Relaxed surfaces of LiRe2Cr2F15 (C2/c)

Miller indices refer to the conventional cell with roughly a = 17.2 Å, b = 5.0 Å, c = 13.7 Å, beta = 122.0°. A slab's termination, or an adsorbate's site, needn't be the most stable one. Unless it was free, the lattice is the bulk crystal's, which may come from another functional.

A (31-2) slab (12 Cr, 90 F, 6 Li and 12 Re atoms, net moment 0.8 μB), relaxed in r2SCAN+U:
120
Lattice="11.4081 0 0 0.6067 11.8697 0 0 0 25.6149" pbc="T T F"
F 4.441 1.651 7.332
F 11.605 4.067 7.349
F 5.016 10.454 7.289
F 11.135 0.961 7.428
F 9.215 8.183 7.362
F 2.061 1.863 8.624
F 3.847 4.006 8.604
F 9.141 4.202 8.607
F 10.877 6.34 8.574
F 4.63 6.548 8.57
F 6.482 8.633 8.634
F 11.527 9.019 8.574
F 7.227 11.372 8.641
F 8.341 1.521 8.689
F 1.976 11.089 8.694
Cr 0.46 0.77 9.03
Re 3.969 2.091 9.087
Re 10.972 4.39 9.074
Cr 6.493 6.708 9.126
Re 9.981 8.055 9.085
Re 5.555 10.313 9.064
Li 7.544 3.221 9.245
Cr 3.086 5.693 9.243
Li 2.004 9.298 9.189
F 6.605 4.891 9.308
F 2.177 7.245 9.255
Cr 9.028 11.701 9.275
F 5.797 2.273 9.544
F 4.001 9.322 9.543
F 4.048 0.154 9.588
F 11.065 2.529 9.642
F 1.495 4.687 9.616
F 8.376 6.957 9.585
F 9.078 9.749 9.552
F 10.86 11.745 9.663
F 3.441 2.542 10.88
F 10.631 7.84 10.883
F 7.877 0.112 11.026
F 1.141 0.697 10.953
F 8.16 3.052 11.046
F 10.435 4.879 10.981
F 3.684 5.497 10.986
F 5.914 7.272 10.973
F 1.553 9.585 11.02
F 6.202 10.205 11.001
F 5.04 0.628 12.331
F 10.106 0.984 12.322
F 0.561 3.101 12.289
F 5.774 3.373 12.35
F 7.546 5.444 12.296
F 1.299 5.724 12.316
F 3.134 7.758 12.319
F 8.174 8.135 12.271
F 3.85 10.487 12.302
F 10.047 10.244 12.375
Re 0.643 1.21 12.795
Li 4.124 2.356 12.807
Re 7.606 3.502 12.82
Cr 11.085 4.818 12.794
Cr 3.137 5.828 12.831
Re 6.644 7.158 12.82
Li 10.132 8.291 12.807
Re 2.211 9.424 12.795
Cr 5.718 10.754 12.783
Cr 9.179 11.764 12.821
F 10.217 6.338 13.24
F 2.475 1.339 13.265
F 7.688 1.611 13.325
F 9.551 3.729 13.293
F 3.209 4.084 13.284
F 5.005 6.095 13.313
F 0.682 8.447 13.344
F 5.722 8.824 13.296
F 7.556 10.858 13.299
F 1.31 11.138 13.319
F 0.089 1.661 14.569
F 0.372 4.601 14.589
F 2.653 6.377 14.614
F 7.303 6.997 14.595
F 2.942 9.31 14.641
F 5.172 11.085 14.629
F 9.829 11.703 14.634
F 4.808 2.17 14.734
F 7.108 4.016 14.661
F 9.633 8.742 14.732
F 6.754 0.026 15.999
F 8.592 2.183 15.973
F 4.201 4.558 16.027
F 9.404 4.837 15.952
F 11.888 9.625 16.029
F 2.452 2.44 16.071
F 11.186 6.833 16.063
F 4.855 7.26 16.072
Cr 11.236 4.881 16.34
F 2.251 11.691 16.306
Li 0.705 1.491 16.37
Li 6.852 7.284 16.426
F 6.679 9.337 16.36
Cr 5.77 10.889 16.372
Re 8.685 0.322 16.541
Re 4.28 2.622 16.528
Re 10.283 8.527 16.53
Cr 2.363 9.874 16.489
Cr 7.789 3.943 16.585
Re 3.301 6.269 16.551
F 11.316 3.191 16.926
F 6.88 5.493 16.921
F 10.516 0.51 17.008
F 4.402 0.706 17.011
F 6.188 2.849 16.991
F 1.629 5.21 16.974
F 8.737 7.563 17.041
F 2.373 7.949 16.981
F 4.226 10.034 17.044
F 9.387 10.242 17.041
F 8.522 3.752 18.187
F 8.053 0.645 18.266
F 3.808 3.061 18.283
F 3.84 6.128 18.326
F 11.049 8.399 18.253

A (101) slab (12 Cr, 90 F, 6 Li and 12 Re atoms, net moment 1 μB), relaxed in r2SCAN+U:
120
Lattice="5.027 0 0 0 26.876 0 0 0 25.6316" pbc="T T F"
F 4.396 12.192 7.173
F 3.101 25.609 7.205
F 4.475 6.529 7.339
F 3.239 3.692 7.488
F 4.275 17.503 7.49
F 1.598 21.781 8.437
F 0.991 13.871 8.535
F 1.48 0.418 8.572
F 1.007 8.332 8.629
F 1.539 11.112 8.551
F 0.931 24.548 8.56
F 1.646 5.638 8.659
F 1.486 16.48 8.703
F 0.958 3.015 8.762
F 0.899 19.161 8.781
Re 5.013 12.138 8.93
Re 2.487 25.583 8.965
Cr 2.587 4.003 9.102
Re 0.038 6.761 9.077
Cr 4.942 17.51 9.134
Re 2.48 20.301 9.193
F 4.092 21.288 9.212
Cr 0.046 1.475 9.313
Li 2.445 9.453 9.275
Cr 2.407 14.922 9.269
Li 0.067 23.051 9.324
F 4.051 10.567 9.404
F 3.423 13.31 9.441
F 3.432 23.98 9.426
F 3.543 7.809 9.546
F 4.083 26.705 9.483
F 4.112 5.087 9.643
F 3.992 15.913 9.598
F 3.487 2.411 9.728
F 3.46 18.636 9.735
F 0.644 12.241 10.899
F 1.789 14.932 10.938
F 1.844 25.636 10.93
F 0.7 1.45 10.969
F 1.882 4.267 10.983
F 0.652 6.913 11.009
F 1.842 9.584 11.042
F 0.622 17.618 11.007
F 1.817 20.208 11.044
F 0.635 22.892 11.074
F 3.433 0.51 12.313
F 3.484 6.072 12.336
F 4.086 8.714 12.321
F 3.427 11.35 12.277
F 4.111 14.017 12.271
F 3.454 22.037 12.331
F 4.097 24.687 12.32
F 4.087 3.379 12.352
F 3.445 16.782 12.364
F 4.069 19.441 12.354
Cr 2.502 9.694 12.714
Li 0 1.65 12.816
Re 2.532 4.365 12.823
Cr 5.025 7.128 12.839
Re 0.015 12.438 12.768
Li 2.514 15.088 12.816
Cr 0.002 23.049 12.792
Re 2.495 25.812 12.808
Re 5.012 17.739 12.863
Cr 2.526 20.483 12.918
F 1.594 2.791 13.319
F 0.93 5.49 13.312
F 1.573 8.139 13.301
F 0.959 10.736 13.278
F 1.582 13.395 13.268
F 0.941 21.463 13.31
F 1.543 24.104 13.295
F 0.94 26.798 13.28
F 0.916 16.16 13.36
F 1.6 18.827 13.354
F 4.393 7.285 14.557
F 3.21 9.969 14.587
F 4.405 12.558 14.624
F 3.185 20.592 14.59
F 4.375 23.264 14.622
F 3.145 25.91 14.648
F 4.327 1.851 14.663
F 3.183 4.541 14.702
F 3.238 15.245 14.694
F 4.383 17.935 14.733
F 1.54 0.89 15.904
F 1.567 11.541 15.896
F 1.035 14.263 16.034
F 0.915 25.09 15.989
F 0.944 3.472 16.149
F 1.484 22.368 16.086
F 1.595 6.197 16.206
F 1.604 16.867 16.191
F 0.976 19.61 16.228
Cr 4.981 1.826 16.319
Li 4.96 7.126 16.307
F 0.935 8.889 16.419
Re 2.547 9.876 16.438
Cr 2.62 15.255 16.363
Li 2.582 20.724 16.356
Cr 0.085 12.667 16.497
Cr 2.44 26.174 16.529
Re 4.989 23.416 16.555
Re 2.54 4.594 16.667
Re 0.014 18.038 16.702
F 4.069 0.285 16.87
F 4.128 11.016 16.85
F 3.541 13.696 16.929
F 4.02 21.845 17.003
F 3.381 24.539 16.973
F 3.547 2.882 17.06
F 4.096 5.628 17.072
F 4.036 16.306 17.096
F 3.488 19.064 17.081
F 3.429 8.395 17.195
F 0.752 12.674 18.142
F 1.788 26.485 18.144
F 0.552 23.647 18.293
F 1.927 4.567 18.427
F 0.631 17.984 18.459

A (001) slab (8 Cr, 60 F, 4 Li and 8 Re atoms), relaxed in r2SCAN+U:
80
Lattice="8.9221 0 0 2.8324 9.6468 0 0 0 26.051" pbc="T T F"
F 5.526 6.864 6.734
F 4.159 2.057 6.756
F 2.02 0.42 7.423
F 3.514 5.126 7.467
Li 3.139 9.589 7.725
F 3.217 7.81 7.968
F 1.814 2.998 8.077
Re 3.152 1.714 8.287
Re 4.547 6.45 8.27
F 4.528 0.216 8.661
F 5.955 5.05 8.692
F 8.323 0.799 9.022
F 9.74 5.765 9.1
F 5.715 7.845 9.249
F 4.329 3.008 9.3
Cr 6.112 3.497 9.785
Cr 7.492 8.306 9.759
F 7.955 3.862 9.902
F 9.351 8.681 9.915
F 2.199 1.27 10.096
F 3.62 6.079 10.097
F 6.332 1.73 10.469
F 7.702 6.571 10.503
Cr 7.655 0.37 10.677
Cr 9.085 5.237 10.659
F 2.928 8.668 10.934
F 1.519 3.861 10.965
F 5.663 4.301 11.306
F 7.058 9.145 11.271
F 8.785 1.659 11.571
F 10.197 6.504 11.628
Re 1.812 2.089 11.859
Re 3.229 6.895 11.864
F 3.646 2.512 12.096
F 5.07 7.326 12.066
F 8.338 4.722 12.466
F 9.77 9.55 12.451
F 2.011 0.403 12.718
F 3.44 5.218 12.731
Li 4.855 3.821 13.046
Li 6.259 8.633 13.005
F 6.271 2.404 13.333
F 7.674 7.237 13.32
F 1.344 2.905 13.6
F 2.776 7.732 13.585
F 4.636 0.296 13.955
F 6.044 5.129 13.985
Re 6.47 0.718 14.192
Re 7.885 5.56 14.187
F 9.84 5.95 14.423
F 8.419 1.149 14.48
F 5.451 8.153 14.745
F 4.056 3.31 14.78
F 8.186 3.787 15.117
F 9.595 8.593 15.086
Cr 9.549 2.437 15.374
Cr 10.952 7.217 15.392
F 3.412 5.884 15.548
F 1.95 1.078 15.582
F 6.083 1.538 15.955
F 7.495 6.375 15.954
F 1.763 3.773 16.136
F 3.159 8.593 16.149
Cr 3.622 4.148 16.292
Cr 5.003 8.958 16.266
F 5.4 4.609 16.802
F 6.785 9.446 16.751
F 8.881 2.008 17.029
F 10.296 6.69 16.951
F 3.753 2.591 17.39
F 5.159 7.405 17.359
Re 5.13 1.093 17.764
Re 6.567 6.005 17.781
F 9.3 9.457 17.974
F 7.897 4.644 18.083
Li 7.976 2.865 18.326
F 6.262 2.388 18.628
F 7.6 7.328 18.584
F 4.123 0.75 19.295
F 5.588 5.591 19.317

A (100) slab (8 Cr, 60 F, 4 Li and 8 Re atoms), relaxed in r2SCAN+U with the first 32 atoms held:
80
Lattice="5.027 0 0 0 13.5706 0 0 0 28.8657" pbc="T T F"
F 4.375 3.391 11.574
F 0.652 10.176 11.574
Cr 2.534 0.099 11.659
F 0.955 5.689 11.744
Cr 2.493 6.884 11.659
F 4.072 12.475 11.744
F 3.427 5.691 12.89
F 1.6 12.476 12.89
F 3.15 1.1 13.032
F 1.878 7.885 13.032
Re 0.006 4.493 13.052
Re 5.021 11.278 13.052
F 1.574 3.433 13.177
F 3.454 10.218 13.177
F 4.119 3.438 14.332
F 0.908 10.224 14.332
Li 2.514 2.272 14.534
F 0.679 5.664 14.534
Li 2.514 9.057 14.534
F 4.348 12.45 14.534
F 0.908 1.105 14.736
F 4.119 7.89 14.736
F 3.454 1.111 15.891
F 1.574 7.896 15.891
Re 5.021 0.05 16.016
F 1.878 3.443 16.036
Re 0.006 6.836 16.016
F 3.15 10.229 16.036
F 3.427 5.637 16.178
F 1.6 12.423 16.178
F 0.955 5.639 17.324
F 4.072 12.424 17.324
F 1.907 3.35 7.317
F 3.119 10.134 7.318
F 3.4 5.581 7.374
F 1.628 12.366 7.374
Li 4.783 6.68 7.714
Li 0.244 13.464 7.714
F 0.958 5.623 8.518
F 4.069 12.407 8.518
Re 2.5 4.488 8.689
Re 2.527 11.273 8.689
F 0.675 1.207 8.788
F 4.352 7.993 8.789
F 4.129 3.34 8.913
F 0.898 10.126 8.914
F 1.568 3.382 10.079
F 3.459 10.167 10.08
Cr 0.033 2.201 10.172
F 3.137 5.703 10.191
Cr 4.994 8.986 10.173
F 1.89 12.488 10.191
F 3.477 1.145 10.357
F 1.55 7.93 10.357
F 0.947 1.149 11.466
F 4.081 7.934 11.466
Cr 2.468 4.447 17.417
Cr 2.558 11.233 17.416
F 0.65 1.152 17.488
F 4.377 7.937 17.488
F 4.041 3.397 17.625
F 0.986 10.182 17.625
F 1.504 3.426 18.719
F 3.522 10.211 18.719
Cr 4.955 2.353 18.931
F 3.086 5.739 18.86
Cr 0.072 9.138 18.931
F 1.939 12.525 18.859
F 3.422 1.059 18.98
F 1.605 7.845 18.98
F 0.893 1.192 20.163
F 4.133 7.979 20.163
F 4.221 3.25 20.276
F 0.806 10.037 20.275
Re 2.513 0.024 20.397
Re 2.513 6.811 20.397
F 0.964 5.787 20.645
F 4.062 12.572 20.644
F 2.2 0.047 22.199
F 2.821 6.841 22.201
